Relaxed surfaces of SiGaFe2Co4 (P4/mmm)

Miller indices refer to the conventional cell with roughly a = 4.0 Å, c = 5.7 Å. A slab's termination, or an adsorbate's site, needn't be the most stable one. Unless it was free, the lattice is the bulk crystal's, which may come from another functional.

A (100) slab (12 Co, 6 Fe, 3 Ga and 3 Si atoms, net moment 33.9 μB), relaxed in r2SCAN with the first 8 atoms held:
24
Lattice="3.9752 0 0 0 5.6504 0 0 0 24.0781" pbc="T T F"
Si 0 0 11.045
Co 1.988 1.37 11.045
Fe 0 2.825 11.045
Co 1.988 4.281 11.045
Fe 1.988 0 13.033
Co 0 1.37 13.033
Ga 1.988 2.825 13.033
Co 0 4.281 13.033
Si 0 0 7.091
Co 1.988 1.352 7.059
Fe 0 2.825 7.099
Co 1.988 4.298 7.059
Fe 1.988 0 9.049
Ga 1.988 2.825 9.037
Co 0 1.377 9.065
Co 0 4.274 9.065
Si 0 0 15.017
Co 1.988 1.374 15.031
Fe 0 2.825 15.011
Co 1.988 4.276 15.031
Co 0 1.398 16.916
Co 0 4.253 16.916
Fe 1.988 0 16.987
Ga 1.988 2.825 17.149

A (112) slab (24 Co, 12 Fe, 6 Ga and 6 Si atoms, net moment 67.6 μB), relaxed in r2SCAN:
48
Lattice="5.6218 0 0 0 7.9707 0 0 0 24.1638" pbc="T T F"
Ga 2.811 2.038 6.939
Fe 0 1.999 7.135
Fe 0 6.012 7.12
Si 2.811 5.971 7.147
Co 1.463 7.949 7.114
Co 4.159 7.949 7.114
Co 1.403 4.041 7.17
Co 4.219 4.041 7.17
Ga 0 0.025 9.084
Fe 2.811 0.023 9.103
Co 1.416 2.041 9.099
Co 4.205 2.041 9.099
Si 0 4.002 9.08
Fe 2.811 4.005 9.091
Co 1.389 5.969 9.085
Co 4.233 5.969 9.085
Co 1.402 3.983 11.05
Co 4.22 3.983 11.05
Co 1.402 0.06 11.125
Co 4.22 0.06 11.125
Fe 0 2.021 11.073
Si 2.811 2.02 11.08
Fe 0 6.01 11.099
Ga 2.811 6.008 11.093
Co 1.409 2.003 13.039
Co 4.213 2.003 13.039
Si 0 0.044 13.084
Fe 2.811 0.042 13.091
Ga 0 4.026 13.07
Fe 2.811 4.024 13.065
Co 1.409 6.051 13.114
Co 4.213 6.051 13.114
Co 1.394 0.022 15.065
Co 4.227 0.022 15.065
Fe 0 2.041 15.06
Ga 2.811 2.038 15.08
Co 1.422 4.065 15.079
Co 4.2 4.065 15.079
Fe 0 6.029 15.072
Si 2.811 6.032 15.084
Fe 2.811 0.064 17.029
Co 1.348 2.085 17.05
Co 4.274 2.085 17.05
Fe 2.811 4.023 17.044
Si 0 4.063 17.017
Co 1.408 5.993 16.994
Co 4.213 5.993 16.994
Ga 0 0.025 17.225

A (113) slab (28 Co, 14 Fe, 7 Ga and 7 Si atoms, net moment 79.5 μB), relaxed in r2SCAN with the first 20 atoms held:
56
Lattice="5.6218 0 0 2.8109 10.1508 0 0 0 24.666" pbc="T T F"
Si 2.811 8.626 10.555
Fe 5.622 8.626 10.555
Co 1.405 0.405 10.91
Co 4.216 0.405 10.91
Fe 2.811 2.383 11.337
Ga 5.622 2.383 11.337
Co 1.405 4.361 11.764
Co 4.216 4.361 11.764
Fe 2.811 6.291 12.12
Si 5.622 6.291 12.12
Co 4.216 8.221 12.475
Co 7.027 8.221 12.475
Ga 2.811 0.048 12.902
Fe 5.622 0.048 12.902
Co 1.405 2.025 13.329
Co 4.216 2.025 13.329
Si 2.811 3.955 13.684
Fe 5.622 3.955 13.684
Co 4.216 5.885 14.04
Co 7.027 5.885 14.04
Co 1.393 1.198 7.169
Co 4.229 1.198 7.169
Fe 2.811 3.125 7.488
Si 5.622 3.085 7.499
Co 4.284 5.052 7.816
Co 6.96 5.052 7.816
Ga 5.622 7.118 8.091
Fe 2.811 7.015 8.255
Co 4.196 9.056 8.641
Co 7.048 9.056 8.641
Si 2.811 0.785 8.994
Fe 5.622 0.795 8.992
Co 1.423 2.749 9.387
Co 4.198 2.749 9.387
Ga 2.811 4.732 9.762
Fe 5.622 4.719 9.775
Co 4.225 6.699 10.184
Co 7.019 6.699 10.184
Ga 2.811 7.854 14.472
Fe 5.622 7.865 14.456
Co 4.2 9.843 14.871
Co 7.044 9.843 14.871
Fe 2.811 1.612 15.224
Si 5.622 1.613 15.223
Co 1.402 3.561 15.621
Co 4.22 3.561 15.621
Fe 2.811 5.555 16.037
Ga 5.622 5.525 16.149
Co 4.267 7.537 16.413
Co 6.977 7.537 16.413
Fe 2.811 9.419 16.797
Si 5.622 9.462 16.782
Co 1.4 1.204 17.105
Co 4.221 1.204 17.105
Fe 5.622 3.106 17.489
Ga 2.811 3.127 17.58

A (001) slab (16 Co, 8 Fe, 4 Ga and 4 Si atoms, net moment 44.6 μB), relaxed in r2SCAN:
32
Lattice="5.6218 0 0 0 5.6218 0 0 0 25.4408" pbc="T T F"
Fe 0 0 7.249
Ga 2.811 0 7.165
Co 1.395 1.44 8.543
Co 4.226 1.44 8.543
Co 1.395 4.181 8.543
Co 4.226 4.181 8.543
Si 0 0 9.902
Fe 2.811 0 9.88
Fe 0 2.811 9.89
Si 2.811 2.811 9.917
Co 1.404 1.395 11.27
Co 4.218 1.395 11.27
Co 1.404 4.227 11.27
Co 4.218 4.227 11.27
Fe 0 0 12.727
Ga 2.811 0 12.726
Ga 0 2.811 12.715
Fe 2.811 2.811 12.714
Co 1.407 1.416 14.171
Co 4.215 1.416 14.171
Co 1.407 4.206 14.171
Co 4.215 4.206 14.171
Si 0 0 15.524
Si 2.811 2.811 15.539
Fe 2.811 0 15.551
Fe 0 2.811 15.561
Co 1.415 1.37 16.898
Co 4.206 1.37 16.898
Co 1.415 4.251 16.898
Co 4.206 4.251 16.898
Fe 2.811 2.811 18.192
Ga 0 2.811 18.276
